Relaxed structures from a DFT study of a Ge dangling bond (backed by three O) near the interface of GeO2 on Ge(001)

They can include metastable forms and reference structures, such as a clean host or a free molecule. Learned potentials proposed many of the starting structures, and made any amorphous part.

A periodic cell (Ge124H5O63, net moment 1 μB), relaxed in r2SCAN:
192
Lattice="11.3532 0 0 0 11.3532 0 0.4811 -0.3806 28.5721" pbc="T T T"
O 5.011 4.823 0.106
H 4.355 9.263 0.057
O 5.789 0.56 0.596
O 3.164 2.819 0.821
O 8.576 8.222 0.789
H 11.146 5.411 1.013
Ge 7.216 1.36 1.314
Ge 2.029 7.426 1.281
Ge 9.76 9.464 1.317
Ge 1.971 1.643 1.44
Ge 4.284 4.021 1.51
Ge 10.181 4.34 1.517
Ge 3.864 9.156 1.483
Ge 7.453 7.1 1.658
Ge 2.944 5.625 2.744
Ge 0.195 8.386 2.656
Ge 3.055 11.168 2.7
Ge 8.605 11.181 2.653
Ge 0.181 2.741 2.756
Ge 5.919 2.782 2.83
Ge 5.735 8.344 2.857
Ge 8.746 5.58 3.018
Ge 10.073 1.254 4.09
Ge 1.525 9.871 4.147
Ge 4.491 1.247 4.155
Ge 1.553 4.189 4.192
Ge 7.187 9.85 4.171
Ge 7.263 4.161 4.316
Ge 4.396 6.898 4.277
Ge 10.218 7.033 4.264
Ge 3.024 2.716 5.532
Ge 8.71 2.681 5.602
Ge 2.962 8.414 5.58
Ge 8.679 8.447 5.568
Ge 0.115 11.246 5.59
Ge 5.815 5.537 5.712
Ge 0.204 5.574 5.686
Ge 5.854 11.247 5.659
Ge 1.572 1.325 6.968
Ge 10.104 4.13 7.032
Ge 7.272 7.019 7.012
Ge 4.402 9.814 7.018
Ge 10.069 9.837 7.044
Ge 7.287 1.301 7.06
Ge 4.398 4.093 7.067
Ge 1.608 6.997 7.076
Ge 2.979 -0.099 8.397
Ge 0.184 2.725 8.441
Ge 8.671 5.574 8.411
Ge 5.842 8.411 8.443
Ge 8.68 -0.108 8.495
Ge 5.849 2.704 8.466
Ge 3.012 5.556 8.484
Ge 0.146 8.403 8.45
Ge 4.393 1.291 9.85
Ge 7.265 4.171 9.841
Ge 1.59 9.829 9.834
Ge 10.128 1.314 9.883
Ge 1.579 4.134 9.896
Ge 4.451 6.982 9.883
Ge 10.073 6.973 9.863
Ge 7.24 9.824 9.897
Ge 8.705 2.784 11.247
Ge 0.199 -0.131 11.277
Ge 5.775 -0.121 11.286
Ge 3.018 2.713 11.306
Ge 5.852 5.545 11.297
Ge 11.493 5.561 11.283
Ge 3.019 8.432 11.261
Ge 8.663 8.388 11.3
Ge 7.202 1.391 12.575
Ge 1.587 7.005 12.639
Ge 1.626 1.252 12.721
Ge 4.424 4.15 12.738
Ge 10.102 4.156 12.745
Ge 7.236 6.967 12.729
Ge 10.13 9.806 12.683
Ge 4.383 9.829 12.772
Ge 8.626 -0.038 13.885
Ge 5.855 2.721 14.147
Ge 11.568 2.68 14.086
Ge 2.966 5.601 14.085
Ge 11.584 8.383 14.13
Ge 8.68 5.599 14.163
Ge 5.782 8.364 14.151
Ge 2.992 -0.12 14.278
Ge 7.319 9.856 15.313
Ge 10.061 1.241 15.373
Ge 1.629 4.114 15.491
Ge 7.263 4.164 15.572
Ge 4.271 7.016 15.622
Ge 10.182 6.959 15.568
Ge 4.525 1.262 15.654
Ge 1.557 9.772 15.734
Ge 9.168 8.939 16.577
Ge 10.886 10.762 16.729
Ge 8.95 2.877 16.79
Ge 3.337 3.034 16.916
Ge 11.359 5.26 16.894
Ge 5.639 5.456 16.885
Ge 6.035 11.127 16.898
O 10.115 4.078 17.327
Ge 2.957 8.401 17.289
O 4.489 4.253 17.532
H 6.923 0.622 17.806
H 0.596 5.637 18.233
O 6.385 6.44 18.174
O 8.408 8.826 18.19
O 8.463 2.154 18.34
O 10.783 0.157 18.353
O 2.52 2.463 18.383
Ge 4.713 9.724 18.389
O 2.105 7.443 18.598
O 3.962 11.085 19.244
O 10.69 7.503 19.347
O 6.731 3.901 19.555
O 5.52 8.748 19.645
Ge 6.361 7.218 19.746
Ge 9.201 8.393 19.683
O 1.106 9.759 19.691
Ge 8.241 3.023 19.83
Ge 0.968 8.02 19.813
Ge 11.062 10.798 19.914
Ge 2.6 2.956 20.055
O 9.62 4.022 20.183
O 3.838 4.16 20.299
O 1.112 3.764 20.442
O 7.964 7.451 20.456
O 9.713 9.843 20.534
Ge 5.5 4.409 20.715
Ge 3.966 0.228 20.906
O 5.629 6.137 20.929
O 11.461 0.749 20.966
O 2.841 1.548 21.057
O 8.038 1.919 21.168
O 5.591 0.713 21.331
Ge 10.957 3.915 21.299
O 1.26 7.615 21.49
O 3.505 10.221 21.886
Ge 6.565 1.923 22.118
O 10.896 5.457 22.067
O 5.88 3.538 22.187
O 10.703 2.782 22.596
O 5.696 8.418 22.587
Ge 11.216 1.119 22.655
Ge 0.437 6.746 22.783
Ge 4.424 9.5 23.178
O 10.002 0.045 23.257
O 3.405 2.808 23.593
O 10.463 7.575 23.624
O 1.269 0.968 23.684
O 7.717 6.433 23.712
O 6.966 1.539 23.755
Ge 6.126 7.186 23.786
O 1.715 6.252 23.877
H 3.926 3.518 23.987
O 4.684 6.148 23.97
O 3.229 8.629 24.107
O 5.016 10.834 24.146
Ge 3.192 6.939 24.55
Ge 2.101 2.216 24.586
Ge 9.254 6.734 24.611
Ge 6.546 0.113 24.661
O 7.908 10.361 24.656
Ge 9.515 -0.24 24.939
O 1.013 3.546 24.883
O 10.055 5.249 25.092
O 6.041 8.246 25.192
O 10.5 9.798 25.557
O 2.808 1.492 26.011
Ge 11.241 4.298 25.969
O 8.755 7.644 26.037
O 6.394 0.688 26.307
O 3.082 6.704 26.282
Ge 7.11 8.021 26.542
O 1.722 10.153 26.501
O 10.376 2.986 26.761
O 11.794 7.715 26.905
Ge 11.533 9.437 26.898
Ge 2.659 0.138 27.086
O 0.851 5.093 27.207
O 6.411 6.605 27.282
Ge 1.728 6.618 27.421
O 6.922 9.46 27.519
O 4.197 10.761 27.491
O 8.126 4.342 27.644
Ge 5.937 10.934 27.569
Ge 9.361 3.204 28.19
Ge 6.959 5.402 28.437
O 10.812 9.912 28.423
O 1.773 0.656 28.503
O 8.603 1.636 28.506

A periodic cell (Ge124H5O63, charge +1), relaxed in HSE06:
192
Lattice="11.3532 0 0 0 11.3532 0 0.4811 -0.3806 28.5721" pbc="T T T"
O 1.491 0.792 0.017
O 5.04 4.716 0.129
H 4.054 9.565 0.057
O 5.833 0.625 0.378
O 8.589 8.226 0.779
O 3.116 2.814 0.855
H 11.182 5.463 1.054
Ge 7.195 1.368 1.258
Ge 1.996 7.463 1.33
Ge 9.746 9.477 1.336
Ge 1.976 1.613 1.496
Ge 4.25 3.996 1.537
Ge 10.199 4.386 1.515
Ge 3.782 9.245 1.514
Ge 7.43 7.126 1.618
Ge 8.559 11.196 2.639
Ge 0.151 2.74 2.739
Ge 2.923 5.636 2.744
Ge 0.153 8.401 2.698
Ge 5.882 2.743 2.83
Ge 5.701 8.382 2.801
Ge 3.008 11.189 2.834
Ge 8.705 5.592 2.998
Ge 10.033 1.27 4.081
Ge 4.478 1.255 4.222
Ge 1.525 4.191 4.185
Ge 1.464 9.872 4.21
Ge 7.15 9.86 4.161
Ge 7.226 4.158 4.295
Ge 4.371 6.935 4.252
Ge 10.17 7.032 4.276
Ge 2.994 2.741 5.553
Ge 8.679 2.697 5.598
Ge 2.935 8.421 5.595
Ge 8.639 8.461 5.569
Ge 11.409 11.271 5.614
Ge 0.172 5.576 5.683
Ge 5.785 5.557 5.688
Ge 5.843 11.243 5.69
Ge 1.533 1.345 6.978
Ge 10.071 4.142 7.036
Ge 7.235 7.032 7.01
Ge 4.37 9.821 7.035
Ge 7.268 1.319 7.071
Ge 4.369 4.127 7.07
Ge 1.574 7.003 7.079
Ge 10.018 9.854 7.057
Ge 2.945 -0.08 8.402
Ge 8.64 5.595 8.411
Ge 11.466 8.422 8.447
Ge 8.647 -0.088 8.516
Ge 0.148 2.743 8.453
Ge 5.82 2.729 8.463
Ge 2.979 5.576 8.495
Ge 5.81 8.419 8.454
Ge 4.362 1.316 9.847
Ge 7.232 4.195 9.844
Ge 1.554 9.848 9.836
Ge 10.093 1.336 9.901
Ge 1.547 4.151 9.903
Ge 4.416 7 9.897
Ge 10.042 6.995 9.864
Ge 7.201 9.844 9.907
Ge 5.737 -0.097 11.291
Ge 11.525 -0.107 11.283
Ge 2.994 2.736 11.309
Ge 8.665 2.811 11.258
Ge 5.816 5.561 11.307
Ge 11.464 5.585 11.285
Ge 8.631 8.411 11.303
Ge 2.986 8.458 11.269
Ge 7.146 1.429 12.585
Ge 1.562 7.022 12.644
Ge 1.608 1.274 12.723
Ge 10.07 4.185 12.748
Ge 7.201 6.992 12.728
Ge 10.096 9.835 12.681
Ge 4.391 4.168 12.757
Ge 4.346 9.858 12.783
Ge 8.591 0.005 13.87
Ge 11.556 2.716 14.072
Ge 2.941 5.624 14.106
Ge 11.553 8.408 14.114
Ge 5.798 2.737 14.188
Ge 8.639 5.625 14.162
Ge 5.748 8.387 14.153
Ge 2.969 -0.086 14.297
Ge 10.039 1.288 15.341
Ge 7.276 9.904 15.291
Ge 1.597 4.139 15.511
Ge 10.147 6.996 15.543
Ge 7.223 4.195 15.581
Ge 4.257 7.034 15.646
Ge 4.464 1.291 15.731
Ge 1.527 9.79 15.712
Ge 9.134 8.984 16.526
Ge 10.862 10.799 16.679
Ge 8.948 2.933 16.762
Ge 6.015 -0.211 16.928
Ge 11.321 5.313 16.88
Ge 5.615 5.471 16.936
Ge 3.268 3.083 17.011
O 10.057 4.166 17.332
Ge 2.929 8.433 17.278
O 4.468 4.269 17.571
H 6.913 0.631 17.835
O 8.354 8.856 18.131
H 0.569 5.705 18.212
O 10.828 0.205 18.299
O 8.524 2.191 18.316
O 6.361 6.38 18.274
Ge 4.698 9.713 18.409
O 2.409 2.676 18.52
O 2.066 7.493 18.607
O 10.632 7.574 19.327
O 3.959 11.075 19.279
O 6.85 3.896 19.648
Ge 9.146 8.482 19.62
O 5.432 8.678 19.666
O 1.077 9.803 19.736
Ge 8.361 3.012 19.825
Ge 6.345 7.198 19.814
Ge 0.904 8.077 19.768
Ge 11.057 10.878 19.866
Ge 2.642 3.039 20.206
O 9.743 3.98 20.286
O 3.973 4.136 20.43
O 9.677 9.939 20.44
O 7.95 7.556 20.463
Ge 5.64 4.35 20.834
Ge 4.023 0.254 20.919
O 11.494 0.837 20.906
O 1.238 3.853 20.874
O 2.917 1.576 21.109
O 8.163 1.817 21.073
O 5.777 6.079 21.064
O 5.667 0.692 21.302
Ge 10.97 3.885 21.511
O 1.113 7.659 21.477
O 3.542 10.286 21.942
Ge 6.748 1.799 22.087
O 6.071 3.412 22.258
O 10.79 5.465 22.305
O 5.656 8.333 22.545
Ge 11.338 1.011 22.633
O 10.642 2.626 22.696
Ge 11.727 6.822 22.789
O 10.539 10.841 23.016
Ge 4.487 9.505 23.16
O 7.365 1.238 23.607
O 1.348 1.021 23.7
O 3.475 2.841 23.722
O 7.638 6.338 23.721
Ge 6.04 7.114 23.745
O 10.248 7.86 23.686
O 4.563 6.147 23.97
O 1.565 6.507 23.991
O 8.141 9.841 24.04
O 5.327 10.749 24.035
H 3.964 3.567 24.119
O 3.284 8.704 24.14
Ge 9.873 9.723 24.137
Ge 6.97 -0.232 24.436
Ge 2.1 2.298 24.631
Ge 3.15 7.034 24.604
Ge 9.089 6.686 24.669
O 1.022 3.66 24.82
O 10.151 5.391 25.031
O 6.021 8.178 25.151
O 10.428 9.981 25.729
Ge 11.265 4.355 25.957
O 8.65 7.644 26.05
O 7.031 0.171 26.122
O 2.61 1.637 26.153
O 3.065 6.753 26.314
O 1.74 10.216 26.44
Ge 6.968 7.885 26.572
O 10.373 3.064 26.71
O 0.476 7.782 26.872
Ge 11.59 9.498 26.947
O 4.373 10.915 27.038
Ge 2.732 0.16 27.053
O 0.834 5.16 27.198
O 6.343 6.396 27.162
Ge 6.073 10.85 27.41
Ge 1.717 6.67 27.468
O 8.148 4.34 27.645
O 6.729 9.223 27.637
Ge 9.406 3.235 28.183
Ge 6.936 5.337 28.435
O 8.685 1.674 28.549
O 10.885 9.923 28.473

A periodic cell (Ge124H5O63, net moment 1 μB), relaxed in HSE06:
192
Lattice="11.3532 0 0 0 11.3532 0 0.4811 -0.3806 28.5721" pbc="T T T"
O 5.008 4.846 0.147
H 4.33 9.295 0.076
O 5.806 0.545 0.588
O 8.581 8.238 0.824
O 3.161 2.829 0.862
H 11.159 5.421 1.03
Ge 7.208 1.352 1.329
Ge 2.026 7.424 1.297
Ge 9.766 9.473 1.343
Ge 1.969 1.651 1.462
Ge 4.281 4.029 1.535
Ge 10.186 4.352 1.531
Ge 3.855 9.164 1.506
Ge 7.455 7.111 1.667
Ge 0.194 8.386 2.673
Ge 3.045 11.174 2.724
Ge 8.601 11.186 2.674
Ge 0.177 2.747 2.77
Ge 5.913 2.778 2.842
Ge 2.94 5.632 2.764
Ge 5.733 8.348 2.869
Ge 8.742 5.586 3.029
Ge 10.069 1.26 4.103
Ge 4.485 1.25 4.171
Ge 1.548 4.194 4.207
Ge 1.518 9.871 4.162
Ge 7.182 9.854 4.185
Ge 7.258 4.162 4.324
Ge 4.393 6.905 4.29
Ge 10.213 7.036 4.277
Ge 3.019 2.721 5.542
Ge 8.707 2.686 5.611
Ge 2.958 8.419 5.59
Ge 8.674 8.451 5.576
Ge 0.108 11.25 5.601
Ge 5.811 5.539 5.719
Ge 0.199 5.579 5.697
Ge 5.85 11.251 5.671
Ge 1.567 1.329 6.974
Ge 10.099 4.134 7.041
Ge 7.269 7.022 7.016
Ge 4.397 9.818 7.027
Ge 7.284 1.306 7.067
Ge 4.392 4.097 7.074
Ge 1.604 7.002 7.083
Ge 10.062 9.841 7.052
Ge 2.973 -0.093 8.402
Ge 0.18 2.728 8.445
Ge 8.667 5.58 8.416
Ge 5.839 8.414 8.446
Ge 8.675 -0.104 8.501
Ge 5.844 2.709 8.47
Ge 3.007 5.56 8.489
Ge 11.494 8.408 8.455
Ge 7.26 4.176 9.843
Ge 1.584 9.834 9.835
Ge 4.388 1.296 9.853
Ge 10.124 1.318 9.886
Ge 1.574 4.138 9.898
Ge 4.447 6.986 9.883
Ge 10.069 6.979 9.867
Ge 7.235 9.828 9.9
Ge 8.701 2.789 11.245
Ge 0.193 -0.127 11.277
Ge 5.77 -0.117 11.285
Ge 3.013 2.718 11.307
Ge 5.845 5.55 11.296
Ge 11.489 5.566 11.282
Ge 3.016 8.438 11.257
Ge 8.659 8.395 11.302
Ge 7.198 1.396 12.569
Ge 1.585 7.01 12.633
Ge 1.621 1.255 12.718
Ge 4.419 4.155 12.736
Ge 10.099 4.16 12.742
Ge 7.23 6.972 12.724
Ge 10.126 9.812 12.684
Ge 4.377 9.834 12.769
Ge 8.621 -0.03 13.883
Ge 5.849 2.722 14.136
Ge 11.564 2.685 14.079
Ge 2.961 5.608 14.082
Ge 5.777 8.369 14.145
Ge 11.584 8.389 14.12
Ge 8.674 5.604 14.152
Ge 2.986 -0.118 14.271
Ge 7.31 9.865 15.306
Ge 10.056 1.253 15.369
Ge 1.622 4.119 15.484
Ge 10.178 6.967 15.548
Ge 4.517 1.266 15.64
Ge 7.257 4.168 15.555
Ge 4.268 7.025 15.616
Ge 1.552 9.775 15.723
Ge 9.169 8.949 16.555
Ge 10.886 10.771 16.718
Ge 8.942 2.889 16.781
Ge 6.023 -0.219 16.893
Ge 3.333 3.035 16.902
Ge 11.348 5.268 16.877
Ge 5.637 5.457 16.868
O 10.095 4.101 17.298
Ge 2.95 8.405 17.278
O 4.493 4.247 17.493
H 6.914 0.633 17.795
H 0.593 5.646 18.212
O 6.391 6.418 18.16
O 8.425 8.82 18.167
O 10.809 0.143 18.348
O 8.453 2.168 18.327
O 2.538 2.461 18.373
Ge 4.705 9.727 18.383
O 2.096 7.439 18.571
O 10.687 7.497 19.336
O 3.973 11.071 19.266
O 6.747 3.908 19.565
O 5.523 8.728 19.601
Ge 6.367 7.209 19.719
Ge 9.204 8.391 19.661
O 1.104 9.73 19.675
Ge 8.246 3.022 19.824
Ge 0.964 7.998 19.794
Ge 11.081 10.783 19.905
Ge 2.616 2.955 20.041
O 9.637 3.995 20.179
O 3.855 4.153 20.271
O 1.123 3.743 20.433
O 7.963 7.455 20.424
O 9.722 9.838 20.502
Ge 5.506 4.412 20.705
Ge 3.983 0.229 20.918
O 5.633 6.137 20.901
O 11.517 0.698 20.977
O 2.883 1.565 21.051
O 8.03 1.924 21.158
O 5.6 0.717 21.348
Ge 10.973 3.891 21.29
O 1.239 7.589 21.466
O 3.525 10.237 21.912
Ge 6.57 1.933 22.117
O 10.923 5.417 22.081
O 5.881 3.539 22.17
O 10.719 2.742 22.565
O 5.685 8.409 22.595
Ge 11.267 1.097 22.654
Ge 0.433 6.734 22.772
Ge 4.436 9.503 23.196
O 10.085 0.005 23.273
O 3.414 2.868 23.642
O 10.45 7.54 23.611
O 1.317 1.001 23.682
O 7.705 6.42 23.705
O 6.962 1.558 23.754
Ge 6.118 7.172 23.779
O 1.718 6.276 23.864
H 3.928 3.579 24.037
O 4.674 6.148 23.973
O 3.25 8.63 24.127
O 5.05 10.825 24.154
Ge 2.112 2.248 24.608
Ge 9.238 6.715 24.6
Ge 3.189 6.941 24.554
O 7.927 10.395 24.634
Ge 6.565 0.133 24.662
Ge 9.539 -0.247 24.933
O 0.991 3.543 24.908
O 10.039 5.245 25.11
O 6.042 8.222 25.183
O 10.465 9.794 25.625
O 2.804 1.527 26.036
Ge 11.225 4.303 25.986
O 8.732 7.625 26.016
O 6.411 0.681 26.311
O 3.067 6.69 26.279
Ge 7.1 8.008 26.535
O 1.694 10.221 26.491
O 10.366 3.002 26.789
Ge 11.543 9.464 26.931
O 0.482 7.754 26.954
Ge 2.665 0.167 27.096
O 0.827 5.119 27.211
O 6.415 6.602 27.293
Ge 1.734 6.618 27.435
O 6.896 9.45 27.496
O 4.2 10.78 27.477
Ge 5.938 10.932 27.565
O 8.109 4.327 27.688
Ge 9.357 3.206 28.215
O 1.795 0.664 28.523
Ge 6.953 5.408 28.451
O 10.845 9.92 28.467
O 8.621 1.64 28.554

A periodic cell (Ge124H5O63, charge -1), relaxed in HSE06:
192
Lattice="11.3532 0 0 0 11.3532 0 0.4811 -0.3806 28.5721" pbc="T T T"
O 8.149 2.053 0.009
H 4.352 9.281 0.08
O 5.001 4.881 0.155
O 5.813 0.574 0.593
O 8.575 8.244 0.843
O 3.158 2.852 0.872
H 11.16 5.449 1.052
Ge 7.213 1.365 1.332
Ge 2.03 7.429 1.287
Ge 9.774 9.48 1.323
Ge 1.96 1.666 1.438
Ge 4.284 4.048 1.537
Ge 10.181 4.373 1.526
Ge 3.855 9.166 1.502
Ge 7.449 7.115 1.672
Ge 0.197 8.393 2.664
Ge 3.043 11.186 2.702
Ge 8.61 11.191 2.664
Ge 0.175 2.763 2.76
Ge 5.916 2.789 2.841
Ge 2.941 5.649 2.766
Ge 5.731 8.358 2.872
Ge 8.742 5.597 3.035
Ge 10.07 1.27 4.095
Ge 4.48 1.259 4.159
Ge 1.548 4.203 4.201
Ge 1.52 9.882 4.15
Ge 7.186 9.864 4.179
Ge 7.259 4.171 4.325
Ge 4.395 6.915 4.293
Ge 10.218 7.049 4.274
Ge 3.017 2.729 5.536
Ge 8.708 2.692 5.608
Ge 2.957 8.43 5.586
Ge 8.676 8.461 5.572
Ge 0.11 11.258 5.593
Ge 5.812 5.547 5.721
Ge 0.199 5.587 5.693
Ge 5.848 11.26 5.661
Ge 1.567 1.335 6.969
Ge 10.1 4.14 7.037
Ge 7.272 7.03 7.013
Ge 4.399 9.826 7.021
Ge 10.065 9.85 7.047
Ge 7.282 1.312 7.062
Ge 4.392 4.102 7.07
Ge 1.605 7.01 7.079
Ge 2.974 -0.088 8.398
Ge 0.18 2.733 8.441
Ge 8.668 5.585 8.413
Ge 5.84 8.42 8.442
Ge 8.674 -0.099 8.496
Ge 5.844 2.713 8.467
Ge 3.007 5.566 8.485
Ge 11.493 8.414 8.451
Ge 4.388 1.3 9.85
Ge 7.26 4.18 9.839
Ge 1.585 9.838 9.831
Ge 10.124 1.322 9.882
Ge 1.574 4.142 9.894
Ge 4.449 6.99 9.879
Ge 10.069 6.982 9.864
Ge 7.235 9.832 9.897
Ge 8.7 2.791 11.242
Ge 0.193 -0.124 11.274
Ge 5.769 -0.116 11.283
Ge 3.012 2.72 11.304
Ge 5.845 5.552 11.293
Ge 11.488 5.568 11.28
Ge 3.016 8.439 11.254
Ge 8.658 8.397 11.3
Ge 7.198 1.396 12.566
Ge 1.585 7.011 12.63
Ge 1.62 1.257 12.717
Ge 4.418 4.156 12.733
Ge 10.098 4.16 12.739
Ge 7.23 6.973 12.724
Ge 10.127 9.814 12.68
Ge 4.375 9.835 12.767
Ge 8.622 -0.03 13.881
Ge 5.847 2.721 14.134
Ge 11.56 2.684 14.08
Ge 2.958 5.606 14.078
Ge 5.773 8.367 14.144
Ge 11.585 8.392 14.117
Ge 8.674 5.602 14.152
Ge 2.983 -0.118 14.27
Ge 7.312 9.861 15.301
Ge 10.054 1.249 15.372
Ge 1.623 4.115 15.483
Ge 10.183 6.965 15.543
Ge 4.518 1.262 15.64
Ge 7.255 4.163 15.552
Ge 4.261 7.022 15.613
Ge 1.55 9.777 15.724
Ge 9.168 8.941 16.552
Ge 10.882 10.766 16.725
Ge 8.936 2.884 16.785
Ge 3.328 3.026 16.905
Ge 11.349 5.268 16.878
Ge 5.632 5.452 16.86
Ge 6.024 11.126 16.89
O 10.086 4.108 17.279
Ge 2.946 8.406 17.28
O 4.488 4.244 17.481
H 6.917 0.629 17.786
O 6.382 6.425 18.138
H 0.588 5.646 18.214
O 8.415 8.79 18.153
O 10.796 0.136 18.345
O 8.449 2.168 18.325
O 2.525 2.45 18.364
Ge 4.708 9.719 18.381
O 2.08 7.455 18.566
O 3.969 11.062 19.247
O 10.684 7.496 19.328
O 6.766 3.92 19.56
O 5.532 8.719 19.59
Ge 6.357 7.19 19.714
Ge 9.194 8.377 19.656
O 1.076 9.741 19.689
Ge 8.255 3.018 19.834
Ge 0.954 8.009 19.805
Ge 11.049 10.796 19.924
Ge 2.605 2.922 20.046
O 9.659 3.977 20.171
O 3.867 4.1 20.25
O 1.122 3.726 20.425
O 7.959 7.421 20.406
O 9.684 9.834 20.48
Ge 5.509 4.386 20.702
Ge 3.99 0.213 20.909
O 5.6 6.118 20.872
O 11.44 0.728 20.977
O 2.855 1.519 21.032
O 8.034 1.915 21.155
O 5.602 0.753 21.275
Ge 10.98 3.859 21.309
O 1.251 7.577 21.462
O 3.57 10.195 21.875
Ge 6.578 1.913 22.128
O 10.953 5.406 22.062
O 5.899 3.531 22.167
O 10.7 2.735 22.586
O 5.71 8.379 22.59
Ge 11.158 1.045 22.692
Ge 0.447 6.72 22.775
Ge 4.476 9.496 23.189
O 10.021 -0.038 23.32
O 1.297 0.986 23.618
O 3.401 2.831 23.635
O 10.464 7.536 23.59
O 7.733 6.431 23.737
O 6.944 1.542 23.757
Ge 6.142 7.171 23.8
O 1.74 6.273 23.863
O 4.697 6.144 23.989
H 3.947 3.484 24.081
O 3.272 8.627 24.105
O 5.086 10.83 24.109
Ge 2.081 2.197 24.576
Ge 9.27 6.752 24.625
Ge 3.211 6.947 24.551
Ge 6.632 0.081 24.667
O 7.956 10.354 24.719
O 1.006 3.53 24.904
Ge 9.568 -0.04 25.146
O 10.093 5.291 25.137
O 6.029 8.223 25.198
O 10.502 9.762 25.561
O 2.763 1.454 26.001
Ge 11.263 4.309 25.988
O 8.742 7.616 26.06
O 6.33 0.702 26.289
O 3.078 6.727 26.282
Ge 7.115 8.06 26.533
O 1.751 10.089 26.605
O 10.39 3.04 26.814
Ge 11.502 9.427 26.883
O 11.79 7.705 27.015
Ge 2.636 0.128 27.102
O 0.905 5.084 27.216
O 6.422 6.654 27.313
Ge 1.741 6.621 27.427
O 6.862 9.468 27.531
O 4.183 10.822 27.581
Ge 5.924 10.969 27.562
O 8.097 4.345 27.688
Ge 9.355 3.231 28.206
Ge 6.95 5.438 28.442
O 1.765 0.711 28.506
O 10.844 9.905 28.455
